Relaxed structures: amorphous La37Sc24Ti23Zr16 oxide

A learned potential made each cell by melting and quenching, and DFT then relaxed it at 0 K.

A cell of the glass, with its volume free (La13O61Sc9Ti8Zr6), relaxed in r2SCAN+rVV10:
97
Lattice="10.999 0 0 0 10.999 0 0 0 10.999" pbc="T T T"
O 2.722 3.353 0.093
La 3.059 9.091 0.073
Ti 5.955 0.063 0.2
O 5.587 9.007 0.201
O 4.117 0.321 0.501
O 10.422 5.782 0.582
O 10.439 1.096 0.722
O 6.539 1.735 0.723
La 6.903 4.756 0.8
Ti 8.444 1.358 0.856
La 0.211 3.486 0.888
O 7.583 10.431 1.007
O 4.384 5.232 1.094
O 7.773 7.187 1.162
O 8.741 3.248 1.29
Zr 9.851 7.457 1.532
Ti 3.633 3.681 1.66
Sc 2.48 6.275 1.794
O 1.753 10.279 1.819
Zr 6.576 8.681 2.096
Sc 0.01 0.302 2.443
O 3.156 7.992 2.365
O 0.755 6.96 2.51
O 10.416 9.287 2.466
O 2.296 4.394 2.618
O 4.692 2.663 2.655
O 1.379 1.914 2.85
O 8.882 1.221 2.876
La 3.445 0.494 3.038
O 5.248 9.954 3.03
O 5.715 7.174 3.086
O 10.685 4.179 3.178
O 7.222 4.514 3.225
Sc 1.396 8.813 3.279
Zr 8.839 3.25 3.519
O 9.298 7.071 3.466
O 7.786 9.164 3.65
Sc 4.318 8.26 4.144
La 6.991 0.288 4.324
Sc 10.858 6.147 4.285
Zr 1.25 3.261 4.401
O 0.206 10.695 4.435
Sc 9.713 9.121 4.477
O 2.848 9.563 4.592
La 7.423 6.656 4.683
La 5.559 3.597 4.782
O 4.746 1.262 4.94
O 1.494 5.285 4.923
O 7.589 2.492 5.05
O 10.271 2.487 5.043
O 0.425 8.031 4.96
O 9.255 4.946 5.248
O 3.237 3.613 5.455
O 5.691 8.323 5.61
O 1.58 1.629 5.8
O 3.585 6.875 5.765
O 8.996 10.716 5.796
Ti 10.858 0.677 5.977
O 8.811 8.028 6.096
Sc 3.567 1.793 6.392
O 6.118 5.627 6.422
Ti 9.65 3.666 6.487
O 6.611 10.76 6.648
Zr 2.475 5.253 6.693
La 1.905 8.89 6.816
O 0.38 4.151 6.876
Ti 7.973 9.379 6.934
Ti 4.992 7.245 6.977
O 0.327 10.533 7.263
O 5.402 2.79 7.382
O 10.174 1.96 7.567
O 1.426 6.674 7.587
O 3.578 0.278 7.717
O 8.133 3.804 7.66
Sc 5.158 10.078 7.815
O 6.555 8.369 7.905
La 7.715 1.452 7.966
O 3.977 8.461 7.985
Zr 6.233 4.576 8.207
O 4.306 5.735 8.181
O 2.585 3.704 8.283
Ti 0.757 2.937 8.437
O 8.697 9.869 8.48
O 5.875 0.219 9.36
O 1.354 1.509 9.393
O 1.397 9.019 9.537
La 3.797 1.806 9.565
O 0.125 4.092 9.599
O 7.122 5.791 9.64
La 0.298 6.709 9.589
La 10.7 10.693 9.648
O 5.248 3.844 9.929
Sc 3.559 5.001 9.942
O 8.597 1.224 10.041
La 7.565 8.123 9.953
O 9.861 8.344 10.633
O 2.38 6.509 10.788

A cell of the glass, with its volume free (La14O63Sc8Ti9Zr6), relaxed in r2SCAN+rVV10:
100
Lattice="11.0992 0 0 0 11.0992 0 0 0 11.0992" pbc="T T T"
O 2.642 6.769 0.318
O 0.673 2.247 0.435
Sc 8.934 10.525 0.446
O 9.565 8.498 0.595
O 5.295 1.281 0.813
La 3.16 2.834 0.821
O 5.486 7.595 0.772
O 7.172 9.518 0.848
O 4.104 9.846 0.816
O 11.076 6.409 0.983
O 7.883 6.222 1.158
La 9.447 4.527 1.269
O 7.422 3.209 1.358
O 0.678 10.72 1.507
La 5.698 5.407 1.917
Sc 1.808 6.197 2
O 8.856 0.352 2.247
Zr 5.643 9.257 2.172
Ti 10.494 7.749 2.252
O 4.592 3.518 2.581
O 1.157 7.97 2.728
O 2.443 1.764 2.787
O 1.022 4.461 2.83
La 2.59 10.289 2.78
La 0.113 1.503 2.932
La 6.239 1.962 3.001
O 3.44 5.9 3.201
O 5.052 10.957 3.158
O 9.971 6.297 3.273
O 9.66 3.465 3.437
O 4.272 8.444 3.533
O 9.816 9.011 3.606
O 7.138 9.084 3.647
Ti 8.547 10.434 3.694
O 6.732 5.288 4.065
Ti 10.878 4.455 4.262
O 1.165 10.966 4.299
La 3.004 3.573 4.367
O 7.319 0.537 4.549
La 8.294 7.082 4.831
Zr 3.348 7.13 4.869
O 9.67 0.147 4.989
O 0.625 2.973 5.043
O 5.182 2.702 5.309
Sc 0.023 9.814 5.307
O 1.752 5.714 5.429
La 5.522 10.213 5.391
O 1.581 8.311 5.628
Zr 6.206 4.453 5.815
O 10.213 5.478 5.787
O 4.461 5.752 5.899
O 7.831 3.187 6.238
Ti 0.455 6.839 6.232
O 10.053 8.103 6.203
Zr 8.301 1.232 6.279
O 4.236 8.449 6.263
O 7.415 8.693 6.51
O 3.834 0.141 6.747
O 2.864 2.828 6.824
O 7.355 5.827 6.797
Sc 0.963 2.099 6.911
O 6.479 0.694 7.035
O 0.652 10.95 6.967
Sc 4.677 1.877 7.245
O 9.933 1.84 7.394
La 2.613 9.556 7.647
La 5.837 7.446 7.704
O 8.714 10.746 7.729
O 0.575 3.817 7.944
O 5.165 4.1 7.869
La 9.289 4.47 7.873
La 2.736 4.978 7.921
O 0.983 6.705 7.909
Ti 9.008 8.569 7.873
Ti 10.446 0.154 8.343
O 10.595 9.252 8.508
O 9.28 6.989 8.787
O 3.722 7.227 8.809
Sc 6.843 10.806 8.811
O 0.835 1.41 8.964
O 7.585 8.884 9.219
O 5.388 1.31 9.285
O 7.52 3.609 9.412
Ti 6.043 4.602 9.409
O 4.961 9.759 9.379
O 6.475 6.349 9.723
Ti 0.612 3.175 9.835
O 2.02 9.286 10.042
O 2.169 4.067 10.074
O 10.235 4.204 10.144
La 0.238 7.542 10.05
O 10.284 11.061 10.189
O 7.711 0.569 10.385
Ti 4.568 0.175 10.599
O 2.972 0.902 10.555
Zr 3.743 8.159 10.592
Sc 1.067 0.226 10.811
Sc 6.753 2.257 10.803
O 5.202 3.995 10.861
Zr 7.509 7.715 10.99

A cell of the glass, with its volume free (La13O61Sc9Ti8Zr6), relaxed in r2SCAN+rVV10:
97
Lattice="10.9322 0 0 0 10.9322 0 0 0 10.9322" pbc="T T T"
O 6.955 7.034 0.07
Sc 1.859 0.756 0.192
O 5.894 1.681 0.245
La 1.424 7.968 0.269
O 0.484 10.098 0.321
Zr 9.845 5.602 0.491
O 0.609 4.355 0.848
La 4.634 6.274 0.862
O 9.305 0.674 1.094
O 5.904 4.249 1.064
O 3.54 10.582 1.081
O 8.923 3.81 1.181
O 3.21 4.414 1.408
Zr 4.63 2.762 1.48
La 7.095 0.16 1.676
Ti 7.263 7.67 1.738
O 5.747 9.019 1.722
Zr 10.548 2.603 1.838
O 0.211 6.646 1.776
O 8.521 8.942 1.803
O 8.6 6.233 2.048
O 3.076 7.638 1.951
O 1.078 1.14 2.093
Sc 1.712 5.201 2.713
O 6.081 6.453 2.741
La 10.5 10.15 2.69
Zr 3.865 9.333 2.806
O 6.283 2.148 2.873
La 7.562 4.27 3.209
O 0.745 3.551 3.348
O 9.135 2.382 3.376
O 3.851 2.53 3.39
Sc 9.911 6.798 3.549
O 1.967 9.755 3.551
O 8.162 10.676 3.897
O 3.469 5.457 3.951
O 4.63 10.925 4.103
O 0.788 6.214 4.216
La 2.014 1.404 4.271
O 10.135 8.557 4.44
O 4.359 8.335 4.531
Zr 5.34 1.865 4.724
O 9.229 5.284 4.685
Sc 5.616 6.734 4.656
O 10.693 0.814 4.779
Ti 8.773 1.204 4.754
O 7.489 7.53 4.839
La 1.623 8.093 5.232
O 7.276 2.027 5.461
O 6.75 5.033 5.479
Sc 8.297 9.214 5.542
Ti 3.383 4.819 5.588
O 2.247 3.291 5.88
La 0.178 4.43 5.879
O 4.756 3.447 5.955
Sc 4.714 9.864 5.953
Sc 8.258 6.223 6.294
O 8.869 0.116 6.447
O 4.654 6.062 6.361
O 2.092 5.88 6.485
O 4.914 0.882 6.617
O 1.991 0.579 6.652
O 6.493 9.55 6.71
Sc 10.837 0.523 6.845
O 0.309 9.335 6.943
O 3.305 8.884 7.005
Ti 5.879 4.59 7.226
O 10.256 6.221 7.163
O 8.596 8.095 7.229
O 10.384 2.537 7.266
La 7.104 0.806 7.776
La 3.358 2.327 7.869
O 6.964 5.931 7.983
O 6.567 3.081 8.094
Sc 1.994 9.978 8.056
La 3.345 6.708 8.248
Zr 10.393 7.891 8.231
O 4.341 4.503 8.411
O 0.431 0.409 8.897
O 1.452 8.143 8.904
O 1.409 3.574 8.998
La 7.051 8.241 8.98
Ti 10.534 2.827 9.097
O 8.898 1.573 9.431
O 9.152 9.63 9.418
O 3.218 10.903 9.434
O 9.599 4.28 9.627
O 6.15 10.3 9.755
O 10.145 7.079 10.115
O 4.31 8.257 10.053
Ti 9.965 0.116 10.207
La 7.338 3.39 10.281
O 2.533 5.856 10.35
Ti 4.495 10.02 10.435
Ti 2.108 4.097 10.695
O 0.207 2.01 10.782
O 3.109 2.439 10.813

A cell of the glass, with its volume free (La13O61Sc9Ti8Zr6), relaxed in r2SCAN+rVV10:
97
Lattice="10.9747 0 0 0 10.9747 0 0 0 10.9747" pbc="T T T"
La 3.21 8.994 0.217
Zr 6.789 8.518 0.286
Ti 9.22 0.481 0.374
O 4.688 1.799 0.51
O 9.524 2.59 0.496
O 3.501 4.323 0.609
Ti 0.243 3.354 0.803
O 0.483 5.142 0.791
O 7.369 1.284 0.948
O 8.466 9.73 0.872
O 5.497 10.337 1.184
O 1.592 2.156 1.29
Sc 5.206 3.785 1.439
O 1.089 9.146 1.534
Sc 0.834 0.162 1.772
O 7.367 3.848 1.768
La 2.469 5.965 1.966
O 2.928 0.02 2.132
O 6.95 7.508 2.109
La 9.99 8.041 2.139
O 9.729 0.672 2.255
Ti 4.489 0.776 2.328
O 3.755 7.924 2.457
Zr 8.838 2.596 2.641
O 9.298 5.986 2.697
O 10.677 3.332 2.75
O 5.197 5.315 2.868
O 4.376 2.583 3.003
Zr 7.441 5.548 2.98
La 7.407 10.412 3.049
O 0.709 7.057 3.228
O 2.235 4.555 3.767
Sc 5.225 7.48 3.787
O 0.917 0.034 3.854
O 5.137 0.115 3.898
La 1.859 2.255 4
La 2.006 8.905 3.951
O 9.17 9.288 4.132
O 8.114 1.396 4.233
O 8.342 3.965 4.222
Sc 4.162 4.285 4.492
La 10.87 5.181 4.488
O 6.493 8.965 4.625
O 7.027 6.399 4.789
O 3.986 8.579 5.068
O 4.587 6.117 5.403
La 10.258 0.191 5.463
O 0.045 2.499 5.452
O 1.951 6.996 5.495
Zr 7.534 2.747 5.739
O 3.166 3.054 5.725
O 5.774 3.835 5.78
Sc 8.177 8.416 5.766
O 9.884 7.119 5.925
Zr 5.091 10.117 5.862
Ti 6.361 5.664 6.418
O 6.242 1.117 6.458
O 0.781 9.2 6.509
O 3.466 0.224 6.562
Ti 3.584 7.23 6.661
Ti 0.659 7.431 6.753
O 7.807 4.519 7.002
O 0.066 5.102 6.983
O 8.709 1.825 7.12
O 6.62 9.572 7.103
O 9.009 9.978 7.089
O 7.451 7.061 7.209
La 4.385 2.482 7.459
O 4.317 8.716 7.492
O 0.653 0.597 7.732
La 10.806 2.892 7.74
Sc 9.227 6.007 7.693
O 5.121 6.199 7.861
O 2.28 6.876 7.881
Zr 7.469 0.259 7.972
Ti 2.323 10.904 8.038
Sc 6.098 8.07 8.449
O 10.651 7.357 8.512
La 10.502 9.661 8.935
O 3.376 4.055 9.002
O 3.126 1.177 9.105
O 6.387 1.804 9.211
O 9.549 4.698 9.194
O 1.949 9.608 9.237
O 8.801 0.471 9.536
La 1.043 5.621 9.476
O 6.339 10.179 9.669
O 7.802 7.819 9.796
Sc 4.329 5.649 9.892
O 0.924 3.202 9.975
La 7.798 3.637 10.125
O 5.148 7.745 10.314
Sc 2.853 2.694 10.505
O 5.927 4.752 10.652
O 2.705 6.782 10.7
Ti 6.07 0.735 10.754
O 10.906 0.036 10.934

A cell of the glass, with its volume free (La15O64Sc9Ti9Zr5), relaxed in r2SCAN+rVV10:
102
Lattice="11.2146 0 0 0 11.2146 0 0 0 11.2146" pbc="T T T"
Sc 5.86 4.132 0.14
O 7.472 0.151 0.179
O 10.324 0.594 0.292
O 10.4 6.596 0.289
O 7.887 8.69 0.412
O 2.556 0.985 0.451
O 3.78 4.32 0.532
O 5.408 6.208 0.491
Ti 0.753 7.692 0.541
La 0.29 2.697 0.778
Sc 8.957 4.879 0.768
O 7.594 3.435 0.886
Ti 6.878 7.223 0.964
O 1.262 9.43 1.175
Sc 6.696 1.685 1.376
Zr 3.59 2.486 1.387
O 5.217 10.995 1.382
O 1.654 6.666 1.735
Sc 6.954 10.034 1.83
O 10.199 4.039 2.13
O 8.076 6.322 2.105
O 5.353 3.007 2.254
O 6.068 8.185 2.271
O 1.959 3.465 2.356
La 3.855 6.158 2.421
La 3.214 10.263 2.47
La 10.747 10.351 2.801
O 7.458 0.644 2.943
O 0.166 1.458 2.905
O 3.364 1.342 3.196
O 10.492 7.815 3.183
O 8.364 9.39 3.371
La 0.322 5.499 3.46
Ti 8.743 7.371 3.503
O 3.736 8.299 3.577
O 1.422 10.158 4.02
Zr 1.685 2.205 4.126
La 9.42 2.661 4.167
O 5.262 5.79 4.229
O 7.426 3.592 4.317
La 5.289 2.392 4.465
O 5.832 10.16 4.527
O 9.345 5.918 4.601
O 2.329 6.007 4.581
O 9.534 0.321 4.7
Sc 5.484 8.106 4.732
Ti 7.826 10.739 4.689
O 0.287 3.53 4.865
O 7.391 7.373 4.912
O 3.101 3.43 5.096
Sc 7.028 5.25 5.205
La 2.054 8.266 5.304
O 6.808 0.916 5.697
Zr 3.866 5.25 5.837
O 1.303 1.185 6.068
O 4.273 7.287 6.14
O 4.095 0.993 6.153
O 5.589 4.077 6.203
O 8.331 9.86 6.316
Ti 5.385 10.916 6.282
O 11.204 8.43 6.609
O 3.486 9.866 6.628
La 9.216 7.283 6.706
La 10.222 0 6.939
O 5.843 9.122 6.876
O 9.052 2.346 7.046
Ti 2.49 0.186 7.091
O 7.663 5.418 7.323
La 1.555 3.2 7.523
La 6.687 2.593 7.746
O 3.224 4.668 7.658
O 2.412 7.359 7.778
O 1.005 10.388 7.892
O 10.773 4.351 7.994
O 6.007 0.305 8.074
Zr 4.234 8.445 8.085
Sc 7.154 9.688 8.311
Zr 0.873 8.305 8.526
O 2.775 1.123 8.584
O 7.885 7.802 8.632
Ti 9.786 2.929 8.654
O 5.228 6.735 8.69
O 10.449 6.99 8.724
O 10.987 1.622 8.882
Ti 6.88 6.025 8.873
O 8.967 10.499 9.05
O 6.1 4.358 9.377
O 5.579 9.299 9.493
O 2.861 9.43 9.456
O 8.271 2.093 9.558
Sc 11.209 5.373 9.752
La 3.384 5.524 9.78
O 1.512 4.085 9.913
La 4.657 0.043 10.19
O 1.504 6.942 10.235
Sc 9.229 7.882 10.229
O 11.021 8.96 10.305
La 1.118 10.988 10.259
Ti 8.871 0.551 10.364
O 9.983 3.94 10.486
O 7.84 6.133 10.608
O 5.234 2.152 11.075

A cell of the glass, with its volume free (La13O63Sc9Ti9Zr6), relaxed in r2SCAN+rVV10:
100
Lattice="11.0164 0 0 0 11.0164 0 0 0 11.0164" pbc="T T T"
Zr 8.057 2.257 0.076
O 3.915 10.126 0.056
Sc 7.93 10.258 0.135
La 4.696 3.295 0.541
O 1.337 0.868 0.698
La 10.655 7.208 0.671
O 9.996 2.882 0.841
O 8.776 5.762 1.332
O 6.185 5.369 1.447
O 8.709 8.784 1.415
O 8.414 0.77 1.546
Sc 10.48 0.909 1.473
O 6.367 10.049 1.537
O 2.626 3.23 1.618
O 1.718 7.695 1.557
Ti 4.5 10.218 1.718
O 6.651 2.668 1.755
O 0.532 5.118 1.778
O 4.494 1.059 1.939
O 4.451 8.179 2.251
La 6.697 7.552 2.374
Sc 2.477 1.435 2.484
La 2.727 5.623 2.593
Zr 10.31 3.821 2.709
Sc 6.751 0.77 2.814
Ti 6.606 4.291 2.846
O 10.815 10.417 2.813
O 10.546 7.843 3.032
Ti 9.279 9.314 3.033
O 2.938 10.169 3.031
O 0.196 2.064 3.119
O 4.835 4.165 3.234
Sc 1.286 8.926 3.219
O 8.407 3.446 3.342
O 5.465 10.177 3.911
O 8.237 10.735 3.896
O 7.182 5.631 4.066
O 2.551 7.529 4.158
O 8.296 8.229 4.23
Ti 4.045 8.552 4.158
O 3.076 1.653 4.348
O 2.085 4.391 4.611
O 10.424 4.577 4.687
O 5.64 7.79 4.742
O 6.102 1.635 4.769
La 10.457 0.563 5.054
Zr 4.282 0.305 5.179
Sc 8.459 4.104 5.226
La 10.192 7.054 5.219
O 0.349 9.346 5.187
Sc 7.016 9.459 5.338
La 4.275 3.528 5.427
O 3.428 9.567 5.677
Ti 0.959 4.137 5.967
O 6.569 4.146 6.09
Zr 6.421 6.308 6.064
O 8.759 2.285 6.224
O 4.479 5.773 6.16
Ti 7.13 1.218 6.335
O 0.606 2.222 6.264
O 8.418 10.699 6.441
O 8.593 5.765 6.502
O 5.88 10.716 6.546
O 0.796 5.912 6.644
O 3.89 1.464 6.893
O 7.227 8.145 6.994
O 2.456 3.759 7.274
La 1.647 9.036 7.262
O 10.323 7.958 7.572
O 6.482 1.909 7.805
O 10.307 4.07 7.773
Sc 10.316 2.048 7.913
Sc 9.176 9.572 7.894
O 10.736 10.884 7.968
Ti 2.57 2.002 8.099
La 7.688 4.017 8.184
La 3.686 5.532 8.318
Zr 10.474 5.986 8.288
O 6.138 6.08 8.256
O 2.701 7.443 8.442
O 2.494 0.034 8.534
La 5.082 0.135 8.861
Ti 6.632 7.857 8.88
O 5.137 8.725 8.972
O 0.915 2.055 9.145
O 8.898 2.324 9.286
O 7.895 9.267 9.371
O 3.628 2.54 9.467
O 8.769 5.969 9.533
O 0.583 5.831 9.902
Zr 0.832 10.95 9.931
O 1.035 8.997 10.073
O 6.772 0.826 10.441
O 6.983 3.962 10.441
La 3.12 7.947 10.692
O 9.939 10.942 10.718
La 1.218 3.74 10.816
O 6.712 7.285 10.792
O 3.382 5.346 10.937
Ti 7.606 5.691 10.994
